Relaxed structures: Fm-3m Ir2P(100) on Fm-3m TiN(100)

5 cells of Ir2P(100) on 8 of TiN(100), with [031] along [001]; the film is strained by −3.2% and −3.2% in the plane and +1.1% along its normal. The learned potential PET-MAD placed the film on the substrate, for up to three pairs of terminations. DFT then relaxed up to 6 Å on each side of the interface, with the rest of the substrate held and the rest of the film rigid, and the same atoms of each slab alone.

The interface (50 Ir, 48 N, 25 P and 48 Ti atoms), relaxed in r2SCAN+rVV10:
171
Lattice="5.9858 5.9858 0 -5.9858 5.9858 0 0 0 38.4" pbc="T T F"
N -2.991 2.993 6.55
N 0.001 2.993 6.55
N -5.984 5.985 6.55
N -2.992 5.985 6.55
N 0.001 5.985 6.55
N 2.994 5.985 6.55
N -2.992 8.978 6.55
N 0.001 8.978 6.55
Ti -1.496 4.487 6.732
Ti 1.496 4.487 6.732
Ti -4.489 7.48 6.732
Ti -1.496 7.48 6.732
Ti 1.496 7.48 6.732
Ti 4.489 7.48 6.732
Ti -1.496 10.473 6.732
Ti 1.496 10.473 6.732
Ti -0.002 2.991 8.733
Ti 2.991 2.991 8.733
N -1.497 4.488 8.713
N 1.496 4.488 8.713
Ti -2.995 5.984 8.733
Ti -0.002 5.984 8.733
Ti 2.991 5.984 8.733
Ti 5.984 5.984 8.733
N -4.49 7.481 8.713
N -1.497 7.481 8.713
N 1.496 7.481 8.713
N 4.489 7.481 8.713
Ti -0.002 8.977 8.733
Ti 2.991 8.977 8.733
N -1.497 10.473 8.713
N 1.496 10.473 8.713
Ti 1.494 1.496 10.813
N -0.001 2.992 10.843
N 2.992 2.992 10.843
Ti -1.499 4.489 10.813
Ti 1.494 4.489 10.813
Ti 4.487 4.489 10.813
N -2.993 5.984 10.843
N -0.001 5.984 10.843
N 2.992 5.984 10.843
N 5.985 5.984 10.843
Ti -1.499 7.482 10.813
Ti 1.494 7.482 10.813
Ti 4.487 7.482 10.813
N -0.001 8.977 10.843
N 2.992 8.977 10.843
Ti 1.494 10.475 10.813
N 1.494 1.496 12.928
Ti 2.99 2.994 12.938
N -1.497 4.49 12.932
N 1.494 4.489 12.928
N 4.488 4.489 12.928
N -1.499 7.481 12.928
N 1.492 7.48 12.932
N 4.489 7.48 12.932
N 1.493 10.477 12.932
Ti 0.002 2.991 12.964
Ti -2.994 5.988 12.964
Ti 0 5.985 12.956
Ti 2.988 5.982 12.964
Ti 5.985 5.985 12.955
Ti -0.004 8.981 12.964
Ti 2.989 8.979 12.961
Ti -1.493 1.492 15.037
Ti -1.495 4.495 15.037
Ti 1.505 4.461 15.039
Ti 4.458 4.478 15.039
Ti -4.463 7.493 15.039
Ti -1.51 7.511 15.039
Ti 1.49 7.476 15.037
Ti 1.488 10.479 15.037
N -0.005 2.991 15.078
N 2.991 2.992 15.133
N -2.993 5.983 15.078
N -0.003 5.986 15.107
N 2.989 5.989 15.078
N 5.983 5.986 15.107
N 0 8.98 15.078
N 2.991 8.978 15.107
Ti -0.011 2.989 17.14
Ti -2.991 5.978 17.139
Ti 2.987 5.995 17.14
Ti 0.006 8.982 17.14
N -1.473 1.506 17.189
N -1.508 4.515 17.189
N 1.462 4.467 17.174
N 4.465 4.521 17.173
Ti -0.002 5.984 17.227
Ti 5.983 5.985 17.227
N -4.469 7.451 17.175
N -1.468 7.505 17.174
N 1.503 7.456 17.189
Ti 2.99 8.979 17.224
N 1.468 10.466 17.189
Ti 2.99 2.994 17.443
Ir -1.29 2.176 19.285
Ir 1.172 3.632 19.344
Ir -2.179 4.701 19.286
Ir 3.626 4.811 19.345
Ir -3.635 7.164 19.343
Ir 2.171 7.273 19.284
Ir -1.181 8.342 19.344
Ir 1.282 9.798 19.285
Ir -0.004 5.989 19.743
Ir 5.982 5.987 19.743
P 2.988 8.98 20.729
P 0.593 1.923 20.791
P 1.917 5.389 20.791
P -1.927 6.585 20.791
P -0.603 10.052 20.791
Ir -1.196 2.402 22.157
Ir 1.208 3.64 22.195
Ir -2.406 4.796 22.157
Ir 3.634 4.774 22.195
Ir -3.644 7.2 22.194
Ir 2.395 7.178 22.157
Ir -1.218 8.334 22.194
Ir 1.186 9.572 22.157
Ir -0.005 5.987 22.36
Ir 5.98 5.987 22.36
P 2.988 2.994 23.621
P -0.615 4.173 23.627
P -4.177 5.378 23.627
P 4.166 6.597 23.627
P 0.604 7.801 23.627
Ir -1.203 2.396 25.025
Ir 1.192 3.593 25.025
Ir -2.4 4.79 25.025
Ir 3.586 4.79 25.025
Ir -0.005 5.987 25.025
Ir 5.98 5.987 25.025
Ir -3.597 7.184 25.025
Ir 2.389 7.184 25.025
Ir -1.203 8.381 25.025
Ir 1.192 9.579 25.025
P 0.593 1.797 26.423
P 1.79 5.388 26.423
P -1.801 6.586 26.423
P 2.988 8.98 26.423
P -0.604 10.177 26.423
Ir -1.201 2.395 27.8
Ir 1.193 3.592 27.8
Ir -2.398 4.789 27.8
Ir 3.588 4.79 27.8
Ir -0.004 5.987 27.8
Ir 5.982 5.986 27.8
Ir -3.595 7.184 27.8
Ir 2.39 7.184 27.8
Ir -1.201 8.381 27.8
Ir 1.193 9.578 27.8
P 2.989 2.995 29.225
P -0.603 4.192 29.225
P -4.194 5.389 29.225
P 4.186 6.587 29.225
P 0.595 7.784 29.225
Ir -1.202 2.395 30.607
Ir 1.193 3.592 30.609
Ir -2.398 4.79 30.609
Ir 3.587 4.789 30.607
Ir -0.004 5.986 30.607
Ir 5.982 5.987 30.609
Ir -3.596 7.184 30.607
Ir 2.39 7.184 30.609
Ir -1.201 8.381 30.609
Ir 1.193 9.578 30.607
P 0.593 1.796 31.94
P 1.79 5.388 31.94
P -1.801 6.585 31.94
P 2.988 8.979 31.94
P -0.604 10.176 31.94

The strained slab of Fm-3m Ir2P(100) alone (50 Ir and 25 P atoms), relaxed in r2SCAN+rVV10:
75
Lattice="5.9858 5.9858 0 -5.9858 5.9858 0 0 0 25.6" pbc="T T F"
Ir -1.207 2.398 6.542
Ir 1.186 3.595 6.541
Ir -2.405 4.791 6.541
Ir 3.581 4.79 6.542
Ir -0.009 5.99 6.542
Ir 5.975 5.989 6.541
Ir -3.601 7.186 6.542
Ir 2.387 7.185 6.541
Ir -1.207 8.383 6.541
Ir 1.187 9.579 6.542
P 0.589 1.798 7.877
P 1.785 5.39 7.877
P -1.806 6.587 7.877
P 2.983 8.981 7.877
P -0.608 10.179 7.877
Ir -1.207 2.397 9.306
Ir 1.187 3.594 9.306
Ir -2.405 4.791 9.306
Ir 3.581 4.791 9.306
Ir -0.01 5.988 9.306
Ir 5.975 5.988 9.306
Ir -3.602 7.185 9.306
Ir 2.384 7.185 9.306
Ir -1.208 8.383 9.306
Ir 1.187 9.58 9.306
P 2.982 2.995 10.698
P -0.609 4.192 10.698
P -4.2 5.389 10.698
P 4.18 6.587 10.698
P 0.588 7.784 10.698
Ir -1.208 2.397 12.09
Ir 1.187 3.594 12.09
Ir -2.405 4.791 12.09
Ir 3.581 4.791 12.09
Ir -0.011 5.988 12.09
Ir 5.975 5.988 12.09
Ir -3.602 7.185 12.09
Ir 2.384 7.185 12.09
Ir -1.208 8.382 12.09
Ir 1.187 9.579 12.09
P 0.588 1.798 13.488
P 1.785 5.389 13.488
P -1.806 6.587 13.488
P 2.982 8.981 13.488
P -0.609 10.178 13.488
Ir -1.206 2.396 14.866
Ir 1.188 3.593 14.866
Ir -2.404 4.79 14.866
Ir 3.583 4.791 14.866
Ir -0.009 5.988 14.866
Ir 5.976 5.987 14.866
Ir -3.6 7.185 14.866
Ir 2.385 7.184 14.866
Ir -1.207 8.382 14.866
Ir 1.188 9.579 14.866
P 2.984 2.996 16.291
P -0.608 4.193 16.291
P -4.199 5.39 16.291
P 4.181 6.587 16.291
P 0.589 7.785 16.291
Ir -1.207 2.396 17.673
Ir 1.188 3.593 17.674
Ir -2.403 4.79 17.674
Ir 3.582 4.79 17.673
Ir -0.01 5.987 17.673
Ir 5.977 5.988 17.674
Ir -3.601 7.184 17.673
Ir 2.385 7.185 17.674
Ir -1.206 8.382 17.674
Ir 1.188 9.579 17.673
P 0.588 1.797 19.006
P 1.785 5.388 19.006
P -1.806 6.585 19.006
P 2.982 8.98 19.006
P -0.609 10.177 19.006
